Relaxed point defects in Ba2NbP2O9F (P21)

Each is one defect in a periodic cell, named by the atoms that it adds and removes. Nearby atoms may have rearranged, and its site needn't be the most stable one. Unless it was free, the lattice is the bulk crystal's, which may come from another functional.

F in place of one P atom (Ba8F5Nb4O36P7, charge +1, atomic moments summing to 0.8 μB), loosely relaxed in r2SCAN:
60
Lattice="7.0992 -7.1991 0.0277 -7.0992 -7.1991 -0.0277 -6.9449 0 -9.0547" pbc="T T T"
O -5.597 -9.816 -8.981
O -1.123 -6.188 -8.986
O -5.662 -2.7 -9.005
O -8.317 -6.209 -8.923
O -3.581 -4.101 -8.688
O -3.654 -11.386 -8.571
Ba -12.879 -7.342 -8.598
Ba -5.807 -7.268 -8.452
P -9.227 -7.277 -8.365
P -2.031 -7.172 -8.294
O -8.426 -8.399 -7.736
O -1.271 -8.316 -7.667
O -10.121 -6.559 -7.182
O -2.931 -6.41 -7.24
F -1.516 -3.997 -6.903
Nb -3.39 -4.532 -6.757
F -8.872 -3.778 -6.82
Nb -3.472 -11.947 -6.674
O -5.317 -4.939 -6.669
O -5.438 -12.629 -6.599
O -6.602 -5.183 -6.507
O -6.016 -11.342 -6.291
O -3.849 -2.667 -6.255
O -4.838 -10.546 -6.076
F -5.985 -7.568 -5.841
O 1.594 -8.049 -5.594
Ba -7.893 -9.118 -5.147
P -4.707 -2.019 -5.094
Ba -0.974 -9.169 -4.944
O -3.036 -4.978 -4.865
O -3.074 -12.227 -4.759
O -8.269 -6.665 -4.451
O -1.075 -6.558 -4.51
O -5.564 -3.069 -4.44
O -3.505 -8.621 -4.228
O -3.581 -1.514 -4.13
Ba -5.709 -5.712 -3.805
P -1.997 -5.584 -3.815
P -2.027 -12.843 -3.738
Ba 1.384 -5.758 -3.705
O -1.213 -11.716 -3.161
O -1.186 -4.425 -3.244
O -2.931 -6.245 -2.777
O 4.105 -6.308 -2.677
Nb -3.316 -8.329 -2.475
O -1.557 -8.783 -2.297
O -1.491 -1.535 -2.261
Nb 3.883 -8.284 -2.172
F -5.338 -7.682 -2.137
F 1.81 -7.725 -2.095
O -4.057 -10.188 -1.818
O -3.854 -2.935 -1.619
O -5.594 -4.772 -1.208
O 1.479 -4.873 -1.128
P 2.235 -3.639 -0.655
Ba -1.116 -10.782 -0.633
P 2.264 -10.813 -0.583
Ba -1.162 -3.713 -0.585
O -3.352 -7.768 -0.272
O 3.825 -7.733 -0.222
